Relaxed structures from a DFT study of the reaction SiMe3(NMe2) → SiMe3* + NMe2* (dissociative adsorption) on bare Si(100), with buckled dimers (p(2×2))

They can include metastable forms and reference structures, such as a clean host or a free molecule. Learned potentials proposed many of the starting structures, and made any amorphous part.

A slab (C5H31NSi57), relaxed in r2SCAN+rVV10 with the first 32 atoms held:
94
Lattice="10.8715 0 0 0 10.8715 0 0 0 27.5" pbc="T T F"
H 0.814 0.797 6.007
H 6.227 0.815 6
H 1.92 1.904 6.007
H 7.338 1.927 6
H 3.515 3.532 6.007
H 8.969 3.509 6
H 4.622 4.638 6.007
H 10.08 4.62 6
H 6.25 6.233 6.007
H 0.791 6.251 6
H 7.356 7.339 6.007
H 1.903 7.362 6
H 3.533 8.945 6
H 8.951 8.968 6.007
H 4.644 10.056 6
H 10.057 10.074 6.007
Si 0 0 6.928
Si 5.436 0 6.928
Si 2.718 2.718 6.928
Si 8.154 2.718 6.928
Si 0 5.436 6.928
Si 5.436 5.436 6.928
Si 2.718 8.154 6.928
Si 8.154 8.154 6.928
Si 4.077 1.359 8.287
Si 9.513 1.359 8.287
Si 1.359 4.077 8.287
Si 6.795 4.077 8.287
Si 4.077 6.795 8.287
Si 9.513 6.795 8.287
Si 1.359 9.513 8.287
Si 6.795 9.513 8.287
Si 8.146 0.009 9.649
Si 5.481 2.673 9.646
Si 10.818 2.772 9.636
Si 2.71 5.443 9.65
Si 8.159 5.43 9.646
Si 0.044 8.108 9.646
Si 5.392 8.197 9.636
Si 2.73 10.859 9.637
Si 1.333 1.385 10.876
Si 4.111 4.064 10.914
Si 6.768 6.821 10.906
Si 9.525 9.478 10.914
Si 6.82 1.341 11.104
Si 9.486 4.103 11.101
Si 1.377 6.769 11.104
Si 4.06 9.529 11.086
Si 0.003 0.01 12.204
Si 2.708 2.715 12.205
Si 5.451 5.437 12.245
Si 8.15 8.14 12.246
Si 8.145 2.736 12.518
Si 10.854 5.444 12.517
Si 2.738 8.143 12.492
Si 5.446 10.852 12.494
Si 9.669 1.366 13.738
Si 4.074 1.487 13.717
Si 1.351 3.92 13.738
Si 1.233 9.517 13.715
Si 6.665 4.138 13.772
Si 4.243 6.804 13.773
Si 9.452 6.925 13.77
Si 6.783 9.346 13.775
Si 2.033 0.686 14.472
Si 3.405 4.75 14.452
Si 8.837 10.184 14.451
Si 7.6 5.991 14.943
Si 4.956 3.161 15.128
Si 10.43 8.633 15.123
Si 0.464 2.253 15.204
Si 5.876 7.711 15.253
H 8.504 3.357 15.987
H 10.229 5.091 15.96
N 8.259 5.337 16.716
H 6.963 3.642 16.823
C 8.029 3.864 16.829
C 9.736 5.542 16.823
H 9.976 6.604 16.854
H 5.206 5.611 17.186
H 8.331 8.29 17.17
H 8.487 3.496 17.749
H 10.104 5.044 17.722
C 7.816 7.996 18.088
H 6.895 8.579 18.132
C 5.654 5.669 18.178
Si 7.442 6.175 18.167
H 5.524 4.699 18.663
H 5.082 6.411 18.742
H 8.459 8.284 18.924
C 8.247 5.486 19.708
H 8.157 4.404 19.814
H 9.298 5.762 19.803
H 7.723 5.934 20.558

A slab (C5H31NSi57), relaxed in r2SCAN+rVV10 with the first 32 atoms held:
94
Lattice="10.8715 0 0 0 10.8715 0 0 0 27.5" pbc="T T F"
H 0.814 0.797 6.007
H 6.227 0.815 6
H 1.92 1.904 6.007
H 7.338 1.927 6
H 3.515 3.532 6.007
H 8.969 3.509 6
H 4.622 4.638 6.007
H 10.08 4.62 6
H 6.25 6.233 6.007
H 0.791 6.251 6
H 7.356 7.339 6.007
H 1.903 7.362 6
H 3.533 8.945 6
H 8.951 8.968 6.007
H 4.644 10.056 6
H 10.057 10.074 6.007
Si 0 0 6.928
Si 5.436 0 6.928
Si 2.718 2.718 6.928
Si 8.154 2.718 6.928
Si 0 5.436 6.928
Si 5.436 5.436 6.928
Si 2.718 8.154 6.928
Si 8.154 8.154 6.928
Si 4.077 1.359 8.287
Si 9.513 1.359 8.287
Si 1.359 4.077 8.287
Si 6.795 4.077 8.287
Si 4.077 6.795 8.287
Si 9.513 6.795 8.287
Si 1.359 9.513 8.287
Si 6.795 9.513 8.287
Si 8.141 0.013 9.633
Si 5.474 2.68 9.64
Si 10.832 2.765 9.638
Si 0.055 8.099 9.644
Si 5.389 8.193 9.638
Si 2.712 5.442 9.652
Si 8.165 5.428 9.652
Si 2.725 10.86 9.652
Si 1.35 1.403 10.908
Si 4.1 4.054 10.922
Si 6.752 6.805 10.909
Si 9.534 9.492 10.876
Si 6.811 1.342 11.079
Si 9.52 4.111 11.098
Si 1.388 6.766 11.116
Si 4.043 9.505 11.098
Si 10.866 0.005 12.192
Si 8.15 8.16 12.192
Si 2.708 2.741 12.261
Si 5.414 5.447 12.262
Si 8.159 2.735 12.461
Si 0.035 5.424 12.548
Si 2.73 8.118 12.548
Si 5.419 10.866 12.461
Si 9.651 1.38 13.702
Si 4.084 1.481 13.736
Si 6.671 4.067 13.737
Si 9.499 6.955 13.722
Si 6.773 9.374 13.702
Si 1.197 9.526 13.722
Si 1.441 3.947 13.842
Si 4.207 6.712 13.842
Si 8.799 10.225 14.42
Si 2.027 0.695 14.474
Si 7.458 6.125 14.474
Si 3.373 4.78 14.995
Si 10.352 8.672 15.129
Si 0.423 2.24 15.167
Si 5.088 3.064 15.164
Si 5.914 7.729 15.166
H 0.135 5.603 15.848
H 2.544 8.019 15.842
C 0.201 5.708 16.932
C 2.446 7.953 16.927
N 3.108 5.046 16.956
H 1.769 3.391 17.15
H 4.765 6.383 17.151
H 10.317 6.44 17.229
H 1.717 8.71 17.228
H 3.496 2.988 17.273
H 5.166 4.655 17.274
H 10.814 4.745 17.378
H 3.412 8.21 17.367
C 2.731 3.72 17.542
C 4.434 5.421 17.543
Si 1.855 6.3 17.514
H 2.686 3.804 18.629
H 4.349 5.465 18.63
C 1.84 6.321 19.383
H 1.087 7.06 19.673
H 1.543 5.373 19.832
H 2.784 6.64 19.826

A slab (C5H31NSi57), relaxed in r2SCAN+rVV10 with the first 32 atoms held:
94
Lattice="10.8715 0 0 0 10.8715 0 0 0 27.5" pbc="T T F"
H 0.814 0.797 6.007
H 6.227 0.815 6
H 1.92 1.904 6.007
H 7.338 1.927 6
H 3.515 3.532 6.007
H 8.969 3.509 6
H 4.622 4.638 6.007
H 10.08 4.62 6
H 6.25 6.233 6.007
H 0.791 6.251 6
H 7.356 7.339 6.007
H 1.903 7.362 6
H 3.533 8.945 6
H 8.951 8.968 6.007
H 4.644 10.056 6
H 10.057 10.074 6.007
Si 0 0 6.928
Si 5.436 0 6.928
Si 2.718 2.718 6.928
Si 8.154 2.718 6.928
Si 0 5.436 6.928
Si 5.436 5.436 6.928
Si 2.718 8.154 6.928
Si 8.154 8.154 6.928
Si 4.077 1.359 8.287
Si 9.513 1.359 8.287
Si 1.359 4.077 8.287
Si 6.795 4.077 8.287
Si 4.077 6.795 8.287
Si 9.513 6.795 8.287
Si 1.359 9.513 8.287
Si 6.795 9.513 8.287
Si 5.466 2.681 9.65
Si 10.836 2.757 9.634
Si 8.166 5.427 9.643
Si 0.04 8.114 9.648
Si 5.388 8.203 9.638
Si 2.741 10.85 9.636
Si 8.136 0.01 9.651
Si 2.704 5.453 9.651
Si 1.351 1.369 10.88
Si 4.074 4.054 10.925
Si 6.772 6.823 10.892
Si 9.531 9.497 10.918
Si 6.791 1.332 11.1
Si 9.507 4.096 11.082
Si 1.387 6.794 11.109
Si 4.061 9.527 11.106
Si 2.737 2.653 12.238
Si 5.434 5.445 12.215
Si 8.147 8.15 12.238
Si 0.075 10.828 12.208
Si 5.407 0.01 12.532
Si 8.162 2.715 12.464
Si 0.007 5.436 12.495
Si 2.711 8.178 12.535
Si 9.644 1.285 13.661
Si 1.42 3.954 13.726
Si 6.677 4.092 13.715
Si 3.949 1.41 13.806
Si 4.239 6.811 13.761
Si 9.527 6.938 13.764
Si 6.764 9.354 13.769
Si 1.312 9.643 13.8
Si 3.507 4.722 14.447
Si 8.853 10.099 14.428
Si 7.46 6.151 14.476
Si 0.655 2.043 14.912
Si 5.029 3.117 15.1
Si 10.478 8.618 15.138
Si 2.344 0.371 15.235
Si 5.882 7.702 15.238
H 9.616 4.137 15.639
H 8.7 2.631 15.858
H 1.07 5.485 16.09
C 9.414 3.312 16.322
N 10.684 2.579 16.621
H 9.762 0.666 16.676
H 3.115 2.975 17.1
C 0.781 5.39 17.138
H 8.972 3.699 17.244
C 10.333 1.315 17.343
H 10.671 5.856 17.253
H 0.373 0.791 17.629
H 1.49 5.987 17.718
Si 0.811 3.65 17.784
C 2.494 2.923 17.995
H 9.726 1.545 18.218
H 2.46 1.879 18.311
H 3.006 3.496 18.776
C 10.805 3.613 19.433
H 9.74 3.846 19.384
H 0.056 2.663 19.954
H 0.397 4.385 20.054

A slab (C5H31NSi57), relaxed in r2SCAN+rVV10 with the first 32 atoms held:
94
Lattice="10.8715 0 0 0 10.8715 0 0 0 27.5" pbc="T T F"
H 0.814 0.798 6.007
H 6.227 0.815 6
H 1.92 1.904 6.007
H 7.338 1.927 6
H 3.515 3.532 6.007
H 8.969 3.509 6
H 4.622 4.638 6.007
H 10.08 4.62 6
H 6.25 6.233 6.007
H 0.791 6.251 6
H 7.356 7.339 6.007
H 1.903 7.362 6
H 3.533 8.945 6
H 8.951 8.968 6.007
H 4.644 10.056 6
H 10.057 10.074 6.007
Si 0 0 6.928
Si 5.436 0 6.928
Si 2.718 2.718 6.928
Si 8.154 2.718 6.928
Si 0 5.436 6.928
Si 5.436 5.436 6.928
Si 2.718 8.154 6.928
Si 8.154 8.154 6.928
Si 4.077 1.359 8.287
Si 9.513 1.359 8.287
Si 1.359 4.077 8.287
Si 6.795 4.077 8.287
Si 4.077 6.795 8.287
Si 9.513 6.795 8.287
Si 1.359 9.513 8.287
Si 6.795 9.513 8.287
Si 8.146 0.009 9.649
Si 5.481 2.673 9.646
Si 10.819 2.771 9.636
Si 2.71 5.443 9.649
Si 8.161 5.43 9.646
Si 0.044 8.108 9.646
Si 5.393 8.197 9.636
Si 2.731 10.86 9.637
Si 1.336 1.385 10.877
Si 4.112 4.065 10.915
Si 6.77 6.822 10.905
Si 9.526 9.481 10.913
Si 6.82 1.341 11.104
Si 9.487 4.102 11.101
Si 1.376 6.768 11.102
Si 4.061 9.53 11.085
Si 0.005 0.01 12.204
Si 2.71 2.715 12.207
Si 5.454 5.438 12.244
Si 8.153 8.142 12.245
Si 8.146 2.735 12.518
Si 10.855 5.443 12.517
Si 2.736 8.143 12.489
Si 5.447 10.852 12.495
Si 9.667 1.361 13.737
Si 4.076 1.488 13.72
Si 1.348 3.915 13.741
Si 1.232 9.515 13.714
Si 6.669 4.139 13.773
Si 4.237 6.799 13.766
Si 9.455 6.928 13.767
Si 6.781 9.343 13.777
Si 2.035 0.682 14.472
Si 3.4 4.749 14.455
Si 8.837 10.178 14.456
Si 7.607 5.993 14.941
Si 4.957 3.166 15.127
Si 10.432 8.631 15.127
Si 0.463 2.245 15.204
Si 5.868 7.703 15.248
H 10.221 5.001 15.894
H 8.434 3.341 15.998
N 8.289 5.337 16.709
C 8.007 3.875 16.848
C 9.776 5.486 16.764
H 10.055 6.538 16.767
H 6.934 3.692 16.879
H 5.316 5.553 17.238
H 7.685 8.509 17.183
H 10.155 4.989 17.658
H 8.481 3.501 17.757
C 7.987 8.011 18.104
C 5.735 5.781 18.22
Si 7.544 6.21 18.175
H 9.059 8.168 18.245
H 5.168 6.626 18.617
H 5.562 4.916 18.865
H 7.466 8.51 18.928
C 8.36 5.504 19.702
H 8.207 4.431 19.828
H 9.428 5.715 19.757
H 7.893 5.993 20.563

A slab (C5H31NSi57), relaxed in r2SCAN+rVV10 with the first 32 atoms held:
94
Lattice="10.8715 0 0 0 10.8715 0 0 0 27.5" pbc="T T F"
H 0.814 0.797 6.007
H 6.227 0.815 6
H 1.92 1.904 6.007
H 7.338 1.927 6
H 3.515 3.532 6.007
H 8.969 3.509 6
H 4.622 4.638 6.007
H 10.08 4.62 6
H 6.25 6.233 6.007
H 0.791 6.251 6
H 7.356 7.339 6.007
H 1.903 7.362 6
H 3.533 8.945 6
H 8.951 8.968 6.007
H 4.644 10.056 6
H 10.057 10.074 6.007
Si 0 0 6.928
Si 5.436 0 6.928
Si 2.718 2.718 6.928
Si 8.154 2.718 6.928
Si 0 5.436 6.928
Si 5.436 5.436 6.928
Si 2.718 8.154 6.928
Si 8.154 8.154 6.928
Si 4.077 1.359 8.287
Si 9.513 1.359 8.287
Si 1.359 4.077 8.287
Si 6.795 4.077 8.287
Si 4.077 6.795 8.287
Si 9.513 6.795 8.287
Si 1.359 9.513 8.287
Si 6.795 9.513 8.287
Si 8.144 0.008 9.646
Si 5.479 2.679 9.646
Si 10.823 2.767 9.64
Si 2.709 5.445 9.646
Si 8.169 5.42 9.643
Si 0.039 8.111 9.647
Si 5.394 8.196 9.638
Si 2.727 10.863 9.644
Si 1.332 1.385 10.895
Si 4.102 4.065 10.915
Si 6.777 6.812 10.892
Si 9.519 9.483 10.916
Si 6.822 1.345 11.095
Si 9.496 4.095 11.107
Si 1.374 6.769 11.096
Si 4.061 9.53 11.091
Si 10.866 0.003 12.22
Si 2.714 2.716 12.226
Si 5.468 5.424 12.228
Si 8.167 8.112 12.232
Si 5.438 0.004 12.49
Si 8.151 2.72 12.517
Si 10.867 5.444 12.517
Si 2.718 8.153 12.49
Si 4.078 1.501 13.749
Si 4.204 6.762 13.731
Si 6.835 9.396 13.725
Si 1.216 9.518 13.733
Si 9.672 1.366 13.766
Si 1.354 3.925 13.761
Si 6.674 4.121 13.759
Si 9.452 6.894 13.772
Si 2.025 0.694 14.481
Si 3.427 4.697 14.485
Si 8.899 10.165 14.491
Si 7.69 5.857 14.996
Si 5.996 7.611 15.021
Si 0.46 2.266 15.218
Si 5.01 3.15 15.177
Si 10.446 8.572 15.157
H 7.879 3.279 16.24
H 3.784 10.156 16.32
H 2.854 8.647 16.385
N 8.072 5.343 16.6
C 3.611 9.244 16.901
C 8.3 3.962 16.98
H 9.372 3.738 17.075
Si 5.222 8.312 17.134
H 8.456 7.304 17.244
H 6.605 10.365 17.29
H 9.733 6.153 17.64
C 8.644 6.274 17.552
H 4.148 6.162 17.746
H 7.82 3.747 17.943
H 3.2 9.537 17.871
C 6.447 9.491 17.927
H 7.419 9.039 18.127
H 5.834 6.17 18.246
C 4.935 6.784 18.179
H 8.208 6.127 18.549
H 6.043 9.85 18.879
H 4.624 7.059 19.191

A slab (C5H31NSi57), relaxed in r2SCAN+rVV10 with the first 32 atoms held:
94
Lattice="10.8715 0 0 0 10.8715 0 0 0 27.5" pbc="T T F"
H 0.814 0.797 6.007
H 6.227 0.815 6
H 1.92 1.904 6.007
H 7.338 1.927 6
H 3.515 3.532 6.007
H 8.969 3.509 6
H 4.622 4.638 6.007
H 10.08 4.62 6
H 6.25 6.233 6.007
H 0.791 6.251 6
H 7.356 7.339 6.007
H 1.903 7.362 6
H 3.533 8.945 6
H 8.951 8.968 6.007
H 4.644 10.056 6
H 10.057 10.074 6.007
Si 0 0 6.928
Si 5.436 0 6.928
Si 2.718 2.718 6.928
Si 8.154 2.718 6.928
Si 0 5.436 6.928
Si 5.436 5.436 6.928
Si 2.718 8.154 6.928
Si 8.154 8.154 6.928
Si 4.077 1.359 8.287
Si 9.513 1.359 8.287
Si 1.359 4.077 8.287
Si 6.795 4.077 8.287
Si 4.077 6.795 8.287
Si 9.513 6.795 8.287
Si 1.359 9.513 8.287
Si 6.795 9.513 8.287
Si 8.144 0.01 9.646
Si 5.479 2.678 9.647
Si 10.822 2.767 9.64
Si 2.709 5.445 9.646
Si 8.17 5.42 9.643
Si 0.039 8.111 9.646
Si 5.393 8.196 9.638
Si 2.726 10.863 9.644
Si 1.333 1.387 10.896
Si 4.106 4.07 10.916
Si 6.778 6.813 10.892
Si 9.525 9.488 10.915
Si 6.822 1.344 11.096
Si 9.494 4.093 11.108
Si 1.372 6.767 11.095
Si 4.059 9.529 11.091
Si 0.001 0.003 12.227
Si 2.715 2.725 12.221
Si 5.478 5.421 12.231
Si 8.165 8.122 12.228
Si 5.437 0.001 12.489
Si 8.146 2.722 12.519
Si 10.869 5.439 12.518
Si 2.713 8.151 12.489
Si 4.074 1.504 13.733
Si 4.192 6.753 13.721
Si 6.826 9.386 13.73
Si 1.216 9.511 13.748
Si 9.665 1.363 13.764
Si 1.351 3.917 13.769
Si 6.697 4.138 13.773
Si 9.467 6.917 13.76
Si 2.027 0.692 14.478
Si 3.424 4.69 14.49
Si 8.891 10.162 14.487
Si 7.728 5.905 14.997
Si 5.972 7.596 15.019
Si 0.456 2.253 15.22
Si 5.018 3.145 15.159
Si 10.439 8.579 15.179
H 10.304 5.684 16.23
H 3.423 9.798 16.249
H 4.912 10.749 16.394
N 8.24 5.533 16.605
C 4.305 9.976 16.872
C 9.618 5.272 16.972
H 9.82 4.195 17.059
Si 5.246 8.372 17.123
H 6.276 5.191 17.262
H 3.187 6.999 17.26
H 7.401 3.887 17.646
C 7.303 4.978 17.563
H 7.386 9.455 17.751
H 3.961 10.368 17.834
H 9.852 5.742 17.936
C 4.059 7.146 17.903
H 4.504 6.169 18.095
C 6.759 8.672 18.186
H 7.374 7.774 18.272
H 7.468 5.409 18.559
H 3.698 7.543 18.856
H 6.47 8.995 19.19

A slab (C5H31NSi57), relaxed in r2SCAN+rVV10 with the first 32 atoms held:
94
Lattice="10.8715 0 0 0 10.8715 0 0 0 27.5" pbc="T T F"
H 0.814 0.797 6.007
H 6.227 0.815 6
H 1.92 1.904 6.007
H 7.338 1.927 6
H 3.515 3.532 6.007
H 8.969 3.509 6
H 4.622 4.638 6.007
H 10.08 4.62 6
H 6.25 6.233 6.007
H 0.791 6.251 6
H 7.356 7.339 6.007
H 1.903 7.362 6
H 3.533 8.945 6
H 8.951 8.968 6.007
H 4.644 10.056 6
H 10.057 10.074 6.007
Si 0 0 6.928
Si 5.436 0 6.928
Si 2.718 2.718 6.928
Si 8.154 2.718 6.928
Si 0 5.436 6.928
Si 5.436 5.436 6.928
Si 2.718 8.154 6.928
Si 8.154 8.154 6.928
Si 4.077 1.359 8.287
Si 9.513 1.359 8.287
Si 1.359 4.077 8.287
Si 6.795 4.077 8.287
Si 4.077 6.795 8.287
Si 9.513 6.795 8.287
Si 1.359 9.513 8.287
Si 6.795 9.513 8.287
Si 8.144 0.009 9.646
Si 5.478 2.678 9.647
Si 10.822 2.767 9.639
Si 2.709 5.445 9.646
Si 8.17 5.42 9.643
Si 0.039 8.111 9.647
Si 5.393 8.196 9.637
Si 2.726 10.863 9.644
Si 1.332 1.386 10.895
Si 4.104 4.069 10.916
Si 6.777 6.813 10.891
Si 9.524 9.487 10.916
Si 6.822 1.344 11.096
Si 9.494 4.094 11.107
Si 1.373 6.768 11.095
Si 4.059 9.528 11.09
Si 10.87 0.005 12.227
Si 2.713 2.722 12.222
Si 5.475 5.422 12.229
Si 8.164 8.12 12.229
Si 5.437 -0.001 12.489
Si 8.147 2.722 12.518
Si 0 5.438 12.516
Si 2.715 8.151 12.491
Si 4.071 1.499 13.733
Si 4.196 6.754 13.726
Si 6.826 9.385 13.731
Si 1.217 9.514 13.745
Si 9.666 1.367 13.766
Si 1.351 3.916 13.769
Si 6.692 4.137 13.768
Si 9.469 6.914 13.758
Si 2.025 0.694 14.486
Si 3.426 4.689 14.489
Si 8.891 10.166 14.483
Si 7.742 5.883 14.997
Si 5.986 7.588 15.021
Si 0.451 2.26 15.229
Si 5.018 3.142 15.155
Si 10.437 8.583 15.172
H 10.328 5.696 16.226
H 3.356 9.69 16.272
H 4.802 10.71 16.394
N 8.269 5.46 16.582
C 4.238 9.912 16.881
C 9.649 5.376 17.016
Si 5.261 8.358 17.126
H 6.32 4.979 17.197
H 9.913 4.345 17.287
H 3.261 6.91 17.349
C 7.344 4.943 17.571
H 7.355 9.556 17.698
H 7.565 3.896 17.815
H 3.888 10.289 17.847
H 9.828 6.018 17.89
C 4.162 7.077 17.945
H 4.656 6.116 18.088
H 7.443 7.88 18.233
C 6.781 8.744 18.152
H 7.393 5.523 18.503
H 3.842 7.439 18.927
H 6.498 9.059 19.16

A slab (C5H31NSi57), relaxed in r2SCAN+rVV10 with the first 32 atoms held:
94
Lattice="10.8715 0 0 0 10.8715 0 0 0 27.5" pbc="T T F"
H 0.814 0.798 6.007
H 6.227 0.815 6
H 1.92 1.904 6.007
H 7.338 1.927 6
H 3.515 3.532 6.007
H 8.969 3.509 6
H 4.622 4.638 6.007
H 10.08 4.62 6
H 6.25 6.233 6.007
H 0.791 6.251 6
H 7.356 7.339 6.007
H 1.903 7.362 6
H 3.533 8.945 6
H 8.951 8.968 6.007
H 4.644 10.056 6
H 10.057 10.074 6.007
Si 0 0 6.928
Si 5.436 0 6.928
Si 2.718 2.718 6.928
Si 8.154 2.718 6.928
Si 0 5.436 6.928
Si 5.436 5.436 6.928
Si 2.718 8.154 6.928
Si 8.154 8.154 6.928
Si 4.077 1.359 8.287
Si 9.513 1.359 8.287
Si 1.359 4.077 8.287
Si 6.795 4.077 8.287
Si 4.077 6.795 8.287
Si 9.513 6.795 8.287
Si 1.359 9.513 8.287
Si 6.795 9.513 8.287
Si 8.144 0.009 9.646
Si 5.479 2.679 9.646
Si 10.823 2.768 9.639
Si 2.708 5.445 9.646
Si 8.17 5.42 9.642
Si 0.04 8.111 9.647
Si 5.394 8.196 9.637
Si 2.727 10.863 9.644
Si 1.332 1.386 10.894
Si 4.102 4.065 10.915
Si 6.777 6.812 10.891
Si 9.52 9.484 10.915
Si 6.823 1.346 11.095
Si 9.496 4.096 11.107
Si 1.374 6.768 11.096
Si 4.061 9.53 11.09
Si 10.866 0.004 12.219
Si 2.714 2.717 12.226
Si 5.468 5.425 12.226
Si 8.168 8.112 12.23
Si 5.439 0.005 12.488
Si 8.152 2.72 12.518
Si 10.868 5.443 12.518
Si 2.718 8.152 12.489
Si 4.077 1.501 13.746
Si 4.205 6.763 13.729
Si 6.837 9.397 13.722
Si 1.214 9.517 13.731
Si 9.674 1.367 13.769
Si 1.354 3.924 13.764
Si 6.674 4.122 13.759
Si 9.451 6.892 13.771
Si 2.025 0.691 14.478
Si 3.427 4.698 14.484
Si 8.9 10.165 14.488
Si 7.687 5.859 14.997
Si 5.996 7.615 15.02
Si 0.463 2.264 15.223
Si 5.01 3.151 15.175
Si 10.444 8.571 15.155
H 7.891 3.284 16.238
H 2.852 8.68 16.345
H 3.802 10.173 16.253
N 8.064 5.348 16.603
C 3.609 9.279 16.855
C 8.292 3.968 16.987
H 9.363 3.751 17.104
Si 5.208 8.334 17.121
H 8.432 7.311 17.248
H 6.577 10.392 17.295
C 8.619 6.284 17.562
H 4.118 6.188 17.717
H 9.706 6.166 17.665
H 3.191 9.605 17.812
H 7.793 3.749 17.939
C 6.432 9.508 17.922
H 7.41 9.06 18.104
C 4.891 6.815 18.171
H 5.788 6.202 18.271
H 8.169 6.137 18.552
H 6.038 9.851 18.883
H 4.548 7.098 19.17
